Relaxed structures: Fd-3m Lu2Ti2O7(100) on Fm-3m RbBr(100)

1 cell of Lu2Ti2O7(100) on 2 of RbBr(100), with [01-1] along [001]; the film is strained by −2.4% and −2.4% in the plane and +1.7% along its normal. The learned potential PET-MAD placed the film on the substrate, for up to three pairs of terminations. DFT then relaxed up to 6 Å on each side of the interface, with the rest of the substrate held and the rest of the film rigid, and the same atoms of each slab alone.

The interface (12 Br, 16 Lu, 56 O, 12 Rb and 16 Ti atoms), relaxed in r2SCAN+rVV10:
112
Lattice="4.8483 4.8483 0 -4.8483 4.8483 0 0 0 53.76" pbc="T T F"
Rb -2.424 2.425 6.628
Rb 2.424 2.424 6.628
Br -0.001 4.847 6.627
Br 4.847 4.847 6.627
Br 2.419 2.424 10.05
Rb -4.837 4.857 10.042
Rb 0.011 4.857 10.042
Br 2.419 7.272 10.05
Br 0 0 13.481
Rb -2.424 2.424 13.481
Rb 2.424 2.424 13.481
Br 0 4.848 13.481
Rb 0 0 16.91
Br -2.424 2.424 16.91
Br 2.424 2.424 16.91
Rb 0 4.848 16.91
Br 4.669 4.824 20.142
Rb -2.469 2.663 20.433
Rb -2.487 7.026 20.39
Br 0.18 4.845 20.53
Rb 2.967 4.89 22.905
Br 0.952 1.633 23.931
Br 1.797 7.716 23.985
Rb -0.241 4.74 24.89
O -1.328 8.283 24.921
Ti -2.319 7.323 26.086
Lu 0.285 9.167 26.123
O -2.362 5.52 26.652
O 1.176 3.268 26.943
O -0.764 0.882 27.223
O 0.771 5.794 27.261
O -1.116 7.909 27.363
O -3.41 3.533 27.762
Lu 2.425 4.771 28.212
Ti -2.222 4.826 28.444
Ti 0.278 7.002 28.455
Lu 0.109 2.22 28.579
O -1.379 3.491 29.466
O -3.422 5.623 29.52
O -0.984 5.925 29.473
O 1.454 3.535 29.701
O 1.536 6.3 29.702
O -0.512 8.379 29.786
O -0.881 1.203 30.288
Ti -4.598 4.717 30.949
Ti -2.14 2.375 30.973
Lu 0.358 4.806 31.003
Lu -2.096 7.263 30.96
O -3.33 3.59 31.827
O 1.113 1.176 32.217
O -0.915 3.192 32.234
O 3.954 3.991 32.233
O -0.906 6.014 32.225
O 1.92 6.005 32.216
O 1.521 3.591 32.622
Ti 0.306 2.38 33.487
Lu -2.121 4.802 33.488
Ti 2.732 4.804 33.489
Lu 0.305 7.225 33.489
O -0.905 1.168 34.354
O 1.53 1.571 34.743
O 1.508 5.611 34.744
O -3.331 3.59 34.753
O -0.508 3.579 34.761
O 3.542 3.601 34.759
O -0.907 6.013 35.152
Lu -2.12 2.377 36.017
Lu -4.541 4.806 36.015
Ti 0.303 4.8 36.015
Ti -2.118 7.229 36.016
O 1.518 3.59 36.882
O -0.906 1.166 37.279
O -0.895 3.991 37.288
O -2.928 6.005 37.271
O 1.113 6.024 37.272
O -0.915 8.04 37.288
O -3.328 3.592 37.676
Lu 0.305 2.377 38.544
Ti -2.117 4.804 38.543
Lu 2.727 4.802 38.543
Ti 0.306 7.228 38.541
O -0.905 6.016 39.409
O -1.306 3.601 39.814
O 1.517 3.589 39.807
O -3.34 5.611 39.798
O 1.53 6.419 39.797
O -0.508 8.428 39.816
O -0.907 1.165 40.206
Lu 0.199 4.817 40.997
Lu -2.06 7.238 41.025
Ti -2.054 2.351 41.127
Ti -4.484 4.866 41.093
O -3.369 3.539 41.666
O -0.723 3.157 42.184
O 1.682 3.916 42.319
O -3.496 6.084 42.375
O -0.736 6.184 42.407
O 4.183 4.198 42.709
O 2.188 6.242 42.779
Ti 0.54 2.612 43.437
Lu 0.645 7.528 43.595
Ti 2.738 4.688 43.711
Lu -1.991 5.578 44.064
O 2.202 2.902 44.435
O -0.359 1.381 44.455
O -0.274 4.07 44.533
O -2.93 3.806 44.853
O -0.422 6.485 45.349
O 2.193 5.502 45.533
Lu -1.49 2.597 45.758
Ti 0.427 5.008 45.949
O -0.374 3.897 47.092

The strained slab of Fd-3m Lu2Ti2O7(100) alone (16 Lu, 56 O and 16 Ti atoms), relaxed in r2SCAN+rVV10:
88
Lattice="4.8483 4.8483 0 -4.8483 4.8483 0 0 0 35.84" pbc="T T F"
O -1.257 7.975 6.891
Ti -2.364 7.151 8.026
Lu 0.058 9.039 8.211
O -2.851 5.38 8.445
O 1.02 3.15 8.658
O 3.736 5.609 9.161
O -1.415 7.829 9.438
O -0.213 5.348 9.528
O 1.274 7.927 9.499
Lu 1.954 4.689 9.928
Ti -2.016 4.812 10.245
Lu 0.012 2.053 10.384
Ti 0.055 7 10.512
O -1.509 3.361 11.236
O -3.563 5.363 11.182
O 1.339 3.431 11.559
O -1.237 5.867 11.636
O 1.435 6.181 11.575
O -0.503 8.272 11.768
O -0.865 1.221 12.273
Ti -2.197 2.337 12.841
Ti -4.528 4.754 12.813
Lu 0.291 4.763 12.926
Lu -2.129 7.35 12.957
O -3.34 3.601 13.731
O 1.104 1.186 14.121
O -0.924 3.202 14.137
O 3.944 4.001 14.137
O -0.916 6.024 14.129
O 1.91 6.016 14.12
O 1.511 3.602 14.526
Ti 0.297 2.39 15.391
Lu -2.131 4.812 15.392
Ti 2.722 4.814 15.393
Lu 0.296 7.235 15.393
O -0.914 1.178 16.258
O 1.521 1.581 16.646
O 1.499 5.622 16.648
O -3.341 3.6 16.657
O -0.517 3.589 16.665
O 3.533 3.612 16.663
O -0.916 6.023 17.056
Lu -2.129 2.388 17.921
Lu -4.55 4.816 17.919
Ti 0.294 4.81 17.919
Ti -2.127 7.239 17.919
O 1.509 3.601 18.785
O -0.916 1.176 19.183
O -0.904 4.001 19.192
O -2.938 6.016 19.175
O 1.104 6.034 19.176
O -0.924 8.05 19.192
O -3.337 3.602 19.581
Lu 0.296 2.387 20.448
Ti -2.126 4.814 20.447
Lu 2.717 4.812 20.447
Ti 0.297 7.238 20.445
O -0.914 6.027 21.313
O -1.316 3.612 21.718
O 1.507 3.6 21.711
O -3.349 5.622 21.702
O 1.521 6.429 21.701
O -0.517 8.438 21.72
O -0.916 1.175 22.11
Lu 0.19 4.827 22.901
Lu -2.069 7.249 22.929
Ti -2.063 2.362 23.031
Ti -4.493 4.876 22.997
O -3.379 3.55 23.569
O -0.732 3.167 24.088
O 1.673 3.926 24.223
O -3.505 6.094 24.279
O -0.745 6.194 24.311
O 4.174 4.208 24.613
O 2.179 6.252 24.683
Ti 0.531 2.622 25.341
Lu 0.635 7.538 25.499
Ti 2.729 4.698 25.615
Lu -2 5.588 25.968
O 2.192 2.913 26.339
O -0.368 1.391 26.359
O -0.283 4.08 26.437
O -2.939 3.816 26.757
O -0.431 6.495 27.253
O 2.184 5.512 27.437
Lu -1.499 2.607 27.662
Ti 0.417 5.018 27.853
O -0.383 3.907 28.996

The interface (12 Br, 16 Lu, 56 O, 12 Rb and 16 Ti atoms), relaxed in r2SCAN+rVV10:
112
Lattice="4.8483 4.8483 0 -4.8483 4.8483 0 0 0 56" pbc="T T F"
Rb -2.424 2.425 7.245
Rb 2.424 2.424 7.245
Br -0.001 4.847 7.245
Br 4.847 4.847 7.245
Br 2.419 2.424 10.667
Rb -4.837 4.857 10.66
Rb 0.011 4.857 10.66
Br 2.419 7.272 10.667
Br 0 0 14.099
Rb -2.424 2.424 14.099
Rb 2.424 2.424 14.099
Br 0 4.848 14.099
Rb 0 0 17.527
Br -2.424 2.424 17.527
Br 2.424 2.424 17.527
Rb 0 4.848 17.527
Rb 2.328 2.481 20.89
Br -0.102 4.915 20.917
Rb 2.46 7.201 21.036
Br 0.034 9.621 21.011
Br 2.043 2.729 24.125
Rb -0.339 5.113 24.316
Rb 0.065 9.556 24.516
Br 2.596 7.023 24.967
O -2.421 5.006 26.565
O -0.24 7.182 26.565
Ti -1.341 6.103 27.502
Lu 1.589 8.023 27.48
O -1.586 4.429 28.839
O 0.332 6.351 28.84
O -2.272 7.034 28.795
O 0.485 9.127 28.915
O 2.945 6.666 29.098
Ti -0.853 3.182 29.922
O 0.82 3.944 29.931
Ti 1.579 5.619 29.923
Lu -3.128 5.475 30.075
Lu -0.714 7.894 30.074
O 2.872 4.674 31.25
O 0.092 1.89 31.254
O -1.777 3.915 31.371
O 0.848 6.542 31.373
O -1.921 6.685 31.44
O 0.518 9.092 31.784
Ti 4.096 5.512 32.447
Lu 1.734 3.025 32.62
Ti 1.721 7.894 32.587
Lu -0.799 5.571 32.744
O 2.91 6.701 33.437
O 0.477 1.454 33.844
O -2.343 4.287 33.827
O 0.486 4.277 33.834
O 3.312 4.268 33.826
O 0.497 7.102 33.843
O -1.936 6.702 34.232
Lu -0.729 3.064 35.098
Ti -3.15 5.491 35.097
Lu 1.697 5.488 35.099
Ti -0.725 7.914 35.099
O 0.487 9.127 35.964
O 0.884 1.842 36.371
O 2.901 3.874 36.354
O -1.926 4.681 36.353
O 0.086 6.712 36.369
O 2.909 6.7 36.363
O 0.485 4.276 36.762
Ti 1.695 3.062 37.625
Ti -0.726 5.491 37.625
Lu 4.121 5.488 37.627
Lu 1.7 7.916 37.625
O -1.938 6.701 38.491
O 0.497 2.254 38.898
O -1.536 4.268 38.881
O 2.506 4.287 38.882
O 0.477 6.302 38.898
O 0.486 9.125 38.889
O 2.913 6.702 39.286
Ti -0.725 3.066 40.153
Lu -3.151 5.488 40.154
Ti 1.698 5.491 40.151
Lu -0.729 7.913 40.153
O 0.487 4.279 41.019
O 0.086 1.864 41.424
O -1.948 3.874 41.408
O 2.922 4.681 41.407
O -1.939 6.7 41.417
O 0.884 6.69 41.426
O 0.485 9.124 41.816
Lu 1.686 3.084 42.64
Ti 4.117 5.501 42.578
Lu -0.737 5.494 42.729
Ti 1.689 7.913 42.776
O 2.921 6.691 43.408
O 0.471 1.457 43.916
O 0.508 4.258 43.868
O 3.308 4.293 43.91
O -2.324 4.24 44.103
O 0.524 7.09 44.107
O -1.887 6.653 44.416
Lu -0.707 3.059 45.223
Lu 1.707 5.474 45.221
Ti -3.321 5.599 45.192
Ti -0.839 8.087 45.191
O 0.518 9.092 46.098
O 0.993 1.965 46.408
O 2.793 3.77 46.402
O 2.931 6.683 46.41
O 0.187 4.579 46.561
Ti 1.222 3.546 47.798
Lu 4.032 5.591 47.763
O 0.179 2.404 48.719
O 2.368 4.586 48.717

The strained slab of Fd-3m Lu2Ti2O7(100) alone (16 Lu, 56 O and 16 Ti atoms), relaxed in r2SCAN+rVV10:
88
Lattice="4.8483 4.8483 0 -4.8483 4.8483 0 0 0 35.84" pbc="T T F"
O -2.381 4.944 6.854
O -0.184 7.139 6.856
Ti -1.29 6.049 7.767
Lu 1.463 8.146 7.799
O -2.245 7.003 9.058
O -1.625 4.422 9.164
O 0.335 6.387 9.165
O 0.418 9.191 9.23
O 2.956 6.652 9.438
Ti -0.859 3.183 10.235
O 0.821 3.94 10.17
Ti 1.575 5.622 10.235
Lu -3.129 5.503 10.38
Lu -0.748 7.893 10.377
O 0.09 1.909 11.581
O 2.849 4.673 11.577
O -1.774 3.923 11.694
O 0.837 6.537 11.696
O -1.933 6.694 11.751
O 0.509 9.098 12.094
Ti 4.087 5.517 12.759
Ti 1.713 7.898 12.898
Lu 1.73 3.024 12.96
Lu -0.807 5.575 13.06
O 2.901 6.707 13.756
O -2.352 4.293 14.146
O 3.302 4.274 14.145
O 0.468 1.46 14.163
O 0.476 4.283 14.154
O 0.488 7.108 14.163
O -1.945 6.709 14.551
Lu -0.739 3.071 15.417
Ti -3.159 5.497 15.416
Lu 1.688 5.494 15.418
Ti -0.734 7.921 15.418
O 0.478 9.133 16.283
O 0.874 1.848 16.69
O 2.891 3.88 16.673
O -1.935 4.688 16.672
O 0.076 6.718 16.688
O 2.899 6.707 16.682
O 0.476 4.282 17.081
Ti 1.686 3.069 17.944
Ti -0.735 5.497 17.945
Lu 4.111 5.494 17.946
Lu 1.69 7.923 17.944
O -1.948 6.707 18.811
O 0.488 2.26 19.217
O -1.546 4.274 19.2
O 2.496 4.293 19.201
O 0.468 6.309 19.217
O 0.476 9.131 19.208
O 2.903 6.708 19.606
Ti -0.734 3.072 20.472
Lu -3.16 5.494 20.473
Ti 1.689 5.497 20.47
Lu -0.739 7.919 20.472
O 0.478 4.285 21.338
O 0.076 1.87 21.743
O -1.957 3.88 21.727
O 2.913 4.688 21.726
O -1.949 6.707 21.736
O 0.875 6.696 21.745
O 0.476 9.13 22.135
Ti 4.107 5.507 22.898
Lu 1.676 3.09 22.959
Lu -0.746 5.5 23.048
Ti 1.679 7.919 23.095
O 2.912 6.698 23.727
O 0.462 1.463 24.235
O 0.499 4.264 24.187
O 3.299 4.299 24.229
O -2.333 4.246 24.422
O 0.515 7.096 24.426
O -1.897 6.659 24.735
Lu -0.717 3.065 25.542
Lu 1.698 5.48 25.54
Ti -3.33 5.605 25.511
Ti -0.848 8.093 25.51
O 0.509 9.098 26.417
O 0.983 1.971 26.727
O 2.784 3.776 26.721
O 2.922 6.689 26.73
O 0.177 4.585 26.88
Ti 1.212 3.552 28.117
Lu 4.022 5.597 28.082
O 0.169 2.41 29.038
O 2.358 4.592 29.036
